Relaxed structures from a DFT study of the reaction N2(g) → N2* (addition to dangling bonds; one N atom bonds to each site) at an atom of a step's edge and the lower terrace's nearest (bare C and bare Si) on otherwise H-covered 4H-SiC(0001) with bilayer steps

They can include metastable forms and reference structures, such as a clean host or a free molecule. Learned potentials proposed many of the starting structures, and made any amorphous part.

A slab (C80H62N2Si80), relaxed in r2SCAN+rVV10 with the first 96 atoms held:
224
Lattice="12.2996 0 0 0 21.3035 0 0 0 22.5" pbc="T T F"
H 0 1.775 6
H 3.075 1.775 6
H 6.15 1.775 6
H 9.225 1.775 6
H 1.537 4.438 6
H 4.612 4.438 6
H 7.687 4.438 6
H 10.762 4.438 6
H 0 7.101 6
H 3.075 7.101 6
H 6.15 7.101 6
H 9.225 7.101 6
H 1.537 9.764 6
H 4.612 9.764 6
H 7.687 9.764 6
H 10.762 9.764 6
H 0 12.427 6
H 3.075 12.427 6
H 6.15 12.427 6
H 9.225 12.427 6
H 1.537 15.09 6
H 4.612 15.09 6
H 7.687 15.09 6
H 10.762 15.09 6
H 0 17.753 6
H 3.075 17.753 6
H 6.15 17.753 6
H 9.225 17.753 6
H 1.537 20.416 6
H 4.612 20.416 6
H 7.687 20.416 6
H 10.762 20.416 6
C 0 1.775 7.08
C 3.075 1.775 7.08
C 6.15 1.775 7.08
C 9.225 1.775 7.08
C 1.537 4.438 7.08
C 4.612 4.438 7.08
C 7.687 4.438 7.08
C 10.762 4.438 7.08
C 0 7.101 7.08
C 3.075 7.101 7.08
C 6.15 7.101 7.08
C 9.225 7.101 7.08
C 1.537 9.764 7.08
C 4.612 9.764 7.08
C 7.687 9.764 7.08
C 10.762 9.764 7.08
C 0 12.427 7.08
C 3.075 12.427 7.08
C 6.15 12.427 7.08
C 9.225 12.427 7.08
C 1.537 15.09 7.08
C 4.612 15.09 7.08
C 7.687 15.09 7.08
C 10.762 15.09 7.08
C 0 17.753 7.08
C 3.075 17.753 7.08
C 6.15 17.753 7.08
C 9.225 17.753 7.08
C 1.537 20.416 7.08
C 4.612 20.416 7.08
C 7.687 20.416 7.08
C 10.762 20.416 7.08
Si 0 0 7.707
Si 3.075 0 7.707
Si 6.15 0 7.707
Si 9.225 0 7.707
Si 1.537 2.663 7.707
Si 4.612 2.663 7.707
Si 7.687 2.663 7.707
Si 10.762 2.663 7.707
Si 0 5.326 7.707
Si 3.075 5.326 7.707
Si 6.15 5.326 7.707
Si 9.225 5.326 7.707
Si 1.537 7.989 7.707
Si 4.612 7.989 7.707
Si 7.687 7.989 7.707
Si 10.762 7.989 7.707
Si 0 10.652 7.707
Si 3.075 10.652 7.707
Si 6.15 10.652 7.707
Si 9.225 10.652 7.707
Si 1.537 13.315 7.707
Si 4.612 13.315 7.707
Si 7.687 13.315 7.707
Si 10.762 13.315 7.707
Si 0 15.978 7.707
Si 3.075 15.978 7.707
Si 6.15 15.978 7.707
Si 9.225 15.978 7.707
Si 1.537 18.641 7.707
Si 4.612 18.641 7.707
Si 7.687 18.641 7.707
Si 10.762 18.641 7.707
C 0 0.007 9.546
C 3.075 0.007 9.546
C 6.15 0.007 9.546
C 9.225 0.007 9.546
C 1.537 2.651 9.578
C 4.612 2.652 9.579
C 7.687 2.651 9.578
C 10.762 2.65 9.578
C -0.001 5.298 9.601
C 3.074 5.299 9.603
C 6.15 5.299 9.602
C 9.224 5.298 9.601
C 1.536 7.969 9.604
C 4.613 7.963 9.597
C 7.687 7.97 9.604
C 10.762 7.969 9.603
C 0 10.645 9.609
C 3.071 10.633 9.601
C 6.151 10.647 9.606
C 9.224 10.645 9.608
C 1.537 13.32 9.604
C 4.619 13.322 9.601
C 7.688 13.321 9.595
C 10.763 13.321 9.595
C 0.001 15.994 9.6
C 3.076 15.994 9.601
C 6.15 15.995 9.6
C 9.225 15.995 9.6
C 1.538 18.677 9.65
C 4.613 18.677 9.65
C 7.687 18.677 9.65
C 10.762 18.677 9.649
Si 0 1.757 10.172
Si 3.075 1.758 10.172
Si 6.15 1.758 10.172
Si 9.225 1.757 10.172
Si 1.537 4.402 10.231
Si 4.612 4.404 10.231
Si 7.687 4.402 10.231
Si 10.762 4.402 10.23
Si -0.001 7.067 10.235
Si 3.074 7.07 10.238
Si 6.15 7.069 10.238
Si 9.224 7.068 10.234
Si 1.534 9.742 10.247
Si 7.687 9.746 10.245
Si 10.761 9.745 10.244
Si 4.613 9.754 10.234
Si 3.082 12.415 10.192
Si 6.155 12.426 10.215
Si 9.225 12.429 10.206
Si 12.297 12.427 10.211
Si 1.539 15.103 10.219
Si 4.613 15.103 10.219
Si 7.688 15.1 10.214
Si 10.763 15.101 10.214
Si 0 17.772 10.245
Si 3.075 17.772 10.245
Si 6.15 17.772 10.245
Si 9.225 17.772 10.245
Si 1.538 20.498 10.258
Si 4.612 20.498 10.258
Si 7.687 20.498 10.258
Si 10.762 20.497 10.258
H 6.157 12.452 11.705
H 9.226 12.464 11.698
H 12.291 12.462 11.703
H 1.537 15.1 11.709
H 4.613 15.096 11.71
H 7.687 15.093 11.705
H 10.763 15.092 11.704
H 0 17.735 11.736
H 3.075 17.736 11.736
H 6.15 17.736 11.736
H 9.225 17.736 11.736
C -0.001 1.589 12.048
C 3.075 1.591 12.048
C 6.149 1.591 12.048
C 9.224 1.589 12.048
C 1.536 4.295 12.118
C 4.612 4.3 12.119
C 7.687 4.295 12.118
C 10.761 4.296 12.117
C 3.068 6.995 12.128
C 6.154 6.995 12.127
C 9.224 6.995 12.122
C 12.297 6.995 12.122
C 4.607 9.519 12.06
C 1.529 9.646 12.121
C 7.69 9.646 12.121
C 10.759 9.639 12.119
Si 1.538 0.522 12.347
Si 4.612 0.522 12.348
Si 7.687 0.522 12.347
Si 10.762 0.521 12.347
H 1.531 10.663 12.538
H 7.696 10.661 12.541
H 10.759 10.654 12.541
Si 3.074 3.367 12.72
Si 6.149 3.367 12.72
Si 9.225 3.365 12.72
Si 12.298 3.365 12.72
Si 1.532 6.087 12.738
Si 4.611 6.094 12.739
Si 7.69 6.087 12.738
Si 10.761 6.088 12.735
Si 3.064 8.79 12.759
Si 6.154 8.789 12.758
Si 9.224 8.773 12.751
Si 12.296 8.773 12.752
H 1.538 21.204 13.699
H 4.612 21.205 13.699
H 7.686 21.205 13.699
H 10.762 21.203 13.698
H 3.074 3.353 14.21
H 6.15 3.353 14.21
H 9.225 3.352 14.21
H 12.298 3.352 14.21
H 1.528 6.092 14.23
H 4.611 6.098 14.23
H 7.694 6.093 14.229
H 10.76 6.095 14.226
H 3.079 8.793 14.248
H 6.138 8.798 14.247
H 9.223 8.774 14.241
H 12.293 8.772 14.242
N 3.847 12.036 14.229
N 4.867 12.365 14.444
